Relaxed structures from a DFT study of the hcp Ru(0001) / about 4 Å of melt-quenched TiO / hcp Ru(0001) junction

They can include metastable forms and reference structures, such as a clean host or a free molecule. Learned potentials proposed many of the starting structures, and made any amorphous part.

One of the parted halves (O6Ru60Ti6), relaxed in r2SCAN with the first 24 atoms held:
72
Lattice="9.3681 0 0 -4.6841 8.1131 0 0 0 37" pbc="T T F"
Ru 0 0.288 28.06
Ru 4.684 0.288 28.06
Ru 2.342 1.64 28.06
Ru 7.026 1.64 28.06
Ru 0 2.992 28.06
Ru 4.684 2.992 28.06
Ru -2.342 4.345 28.06
Ru 2.342 4.345 28.06
Ru 0 5.697 28.06
Ru 4.684 5.697 28.06
Ru -2.342 7.049 28.06
Ru 2.342 7.049 28.06
Ru 1.561 0.288 30.191
Ru 6.246 0.288 30.191
Ru -0.781 1.64 30.191
Ru 3.904 1.64 30.191
Ru 1.561 2.992 30.191
Ru 6.246 2.992 30.191
Ru -0.781 4.345 30.191
Ru 3.903 4.345 30.191
Ru -3.123 5.697 30.191
Ru 1.561 5.697 30.191
Ru -0.781 7.049 30.191
Ru 3.903 7.049 30.191
O -3.112 7.112 18.631
O 5.501 2.21 18.829
O 2.354 3.996 18.784
O 0.129 6.75 18.805
O -1.005 4.402 19.312
O -0.782 1.471 19.405
Ti 0.971 5.021 19.445
Ti 7.258 2.762 19.495
Ti -1.718 6.279 19.464
Ti 3.885 3.216 19.584
Ti 5.118 0.386 19.651
Ti -4.362 8.029 19.673
Ru -0.772 1.646 21.64
Ru 3.839 1.641 21.613
Ru -0.791 4.328 21.605
Ru 1.615 0.296 21.696
Ru 6.296 0.251 21.659
Ru 1.604 3.004 21.711
Ru 6.26 3.009 21.726
Ru 3.916 4.369 21.709
Ru -3.122 5.68 21.682
Ru 1.608 5.701 21.698
Ru 3.893 6.975 21.675
Ru -0.803 7.065 21.711
Ru 0.008 2.988 23.727
Ru -0.001 0.27 23.752
Ru 4.704 0.295 23.833
Ru 7.035 1.643 23.776
Ru 2.326 1.655 23.839
Ru 4.67 2.984 23.809
Ru 2.335 4.337 23.81
Ru -2.339 4.355 23.773
Ru 0.016 5.696 23.771
Ru -2.34 7.043 23.795
Ru 4.7 5.709 23.867
Ru 2.347 7.056 23.884
Ru 1.558 0.282 25.927
Ru 6.25 0.301 25.937
Ru -0.775 1.647 25.921
Ru 3.901 1.639 25.924
Ru 1.55 2.991 25.94
Ru 6.249 2.989 25.926
Ru -0.772 4.337 25.904
Ru 3.908 4.341 25.926
Ru -3.113 5.693 25.935
Ru 1.552 5.694 25.932
Ru -0.778 7.042 25.925
Ru 3.912 7.055 25.937
